Relaxed surfaces of MnHfO3 (R-3)

Miller indices refer to the conventional cell with roughly a = 5.4 Å, c = 14.4 Å. A slab's termination, or an adsorbate's site, needn't be the most stable one. Unless it was free, the lattice is the bulk crystal's, which may come from another functional.

A (0001) slab with OH added as an adsorbate (1 H, 4 Hf, 4 Mn and 13 O atoms, net moment 1 μB), relaxed in r2SCAN+U with the first 6 atoms held:
22
Lattice="5.4071 0 0 -2.7035 4.6827 0 0 0 23.8511" pbc="T T F"
Mn 2.703 4.681 6.763
O 1.936 0.072 7.124
O 4.377 1.642 7.127
O 1.795 2.969 7.125
Hf 0 3.123 8.025
Hf 2.703 1.56 8.426
O 0.895 1.741 9.395
O -1.647 3.038 9.396
O 0.753 4.588 9.394
Mn 0.002 0.002 10.271
Mn 0.001 3.112 11.078
O 1.631 0.105 11.916
O 4.51 1.333 11.921
O 1.974 3.204 11.947
Hf 2.716 1.538 12.877
Hf 2.709 4.659 13.312
O -1.724 3.05 14.122
O 3.558 0.077 14.15
O 0.981 1.535 14.166
Mn 0.069 3.107 14.872
O 0.969 3.151 16.421
H 1.554 2.398 16.558

A (0001) slab with O added as an adsorbate (4 Hf, 4 Mn and 13 O atoms, net moment 2 μB), relaxed in r2SCAN+U with the first 6 atoms held:
21
Lattice="5.4071 0 0 -2.7035 4.6827 0 0 0 23.8511" pbc="T T F"
Mn 2.703 4.681 6.763
O 1.936 0.072 7.124
O 4.377 1.642 7.127
O 1.795 2.969 7.125
Hf 0 3.123 8.025
Hf 2.703 1.56 8.426
O 0.895 1.74 9.395
O -1.646 3.041 9.392
O 0.753 4.589 9.395
Mn 0.002 0 10.267
Mn 0.002 3.125 11.083
O 1.631 0.12 11.919
O 4.496 1.352 11.928
O 1.997 3.225 11.921
Hf 2.692 1.573 12.882
Hf 0.004 0.025 13.306
O 3.536 0.014 14.136
O 0.973 1.598 14.116
O -1.755 3.075 14.126
Mn -0.01 3.159 14.881
O 0.192 2.81 16.418

A (0001) slab with O2H added as an adsorbate (1 H, 4 Hf, 4 Mn and 14 O atoms, net moment 1 μB), relaxed in r2SCAN+U with the first 6 atoms held:
23
Lattice="5.4071 0 0 -2.7035 4.6827 0 0 0 23.8511" pbc="T T F"
Mn 2.703 4.681 6.763
O 1.936 0.072 7.124
O 4.377 1.642 7.127
O 1.795 2.969 7.125
Hf 0 3.123 8.025
Hf 2.703 1.56 8.426
O 0.895 1.738 9.395
O -1.648 3.043 9.39
O 0.754 4.588 9.393
Mn 5.406 0 10.263
Mn 0.005 3.123 11.084
O 1.648 0.112 11.939
O 4.491 1.363 11.915
O 1.99 3.227 11.935
Hf 2.707 1.556 12.903
Hf 5.397 0.009 13.291
O 0.923 1.634 14.129
O 3.592 0.108 14.179
O 3.59 3.065 14.167
Mn -0.061 3.102 14.919
O -0.589 3.873 16.513
H 1.224 4.401 16.722
O 0.768 3.547 16.826

A (0001) slab with O2H added as an adsorbate (1 H, 4 Hf, 4 Mn and 14 O atoms, net moment 1 μB), relaxed in r2SCAN+U with the first 6 atoms held:
23
Lattice="5.4071 0 0 -2.7035 4.6827 0 0 0 23.8511" pbc="T T F"
Mn 2.703 4.681 6.763
O 1.936 0.072 7.124
O 4.377 1.642 7.127
O 1.795 2.969 7.125
Hf 0 3.123 8.025
Hf 2.703 1.56 8.426
O 0.895 1.736 9.394
O -1.648 3.041 9.391
O 0.751 4.59 9.399
Mn -2.702 4.681 10.273
Mn 0.001 3.136 11.076
O 1.629 0.101 11.946
O 4.499 1.398 11.944
O 1.972 3.238 11.928
Hf 2.693 1.575 12.883
Hf -0.009 0.029 13.315
O 3.576 0.124 14.182
O 1.001 1.552 14.187
O 3.461 3.061 14.235
Mn 0.054 3.145 14.894
H 3.155 2.55 15.7
O 3.415 2.313 16.663
O -0.723 2.741 16.702

A (0001) slab with O2H added as an adsorbate (1 H, 4 Hf, 4 Mn and 14 O atoms, net moment 1 μB), relaxed in r2SCAN+U with the first 6 atoms held:
23
Lattice="5.4071 0 0 -2.7035 4.6827 0 0 0 23.8511" pbc="T T F"
Mn 2.703 4.681 6.763
O 1.936 0.072 7.124
O 4.377 1.642 7.127
O 1.795 2.969 7.125
Hf 0 3.123 8.025
Hf 2.703 1.56 8.426
O 0.896 1.74 9.395
O -1.648 3.04 9.394
O 0.753 4.588 9.394
Mn 0.001 0.002 10.268
Mn 0.002 3.114 11.081
O 1.636 0.104 11.928
O 4.505 1.343 11.914
O 1.973 3.21 11.948
Hf 2.72 1.536 12.883
Hf 2.697 4.659 13.307
O 3.643 3.047 14.137
O 3.578 0.108 14.171
O 0.957 1.566 14.164
Mn 0.007 3.049 14.911
H 2.945 0.254 16.513
O 0.952 3.168 16.502
O -0.14 4.065 16.734

A (0001) slab (4 Hf, 4 Mn and 12 O atoms), relaxed in r2SCAN+U with the first 6 atoms held:
20
Lattice="5.4071 0 0 -2.7035 4.6827 0 0 0 23.8511" pbc="T T F"
Mn 2.703 4.681 6.763
O 1.936 0.072 7.124
O 4.377 1.642 7.127
O 1.795 2.969 7.125
Hf 0 3.123 8.025
Hf 2.703 1.56 8.426
O 0.893 1.734 9.395
O -1.65 3.044 9.392
O 0.758 4.59 9.394
Mn 0.001 0 10.29
Mn 0.002 3.12 11.061
O 1.653 0.076 11.958
O 4.516 1.386 11.956
O 1.948 3.212 11.957
Hf 2.707 1.559 12.924
Hf -2.7 4.679 13.325
O 3.615 0.151 14.226
O 1.033 1.477 14.225
O 3.473 3.048 14.228
Mn 0.004 3.12 14.59
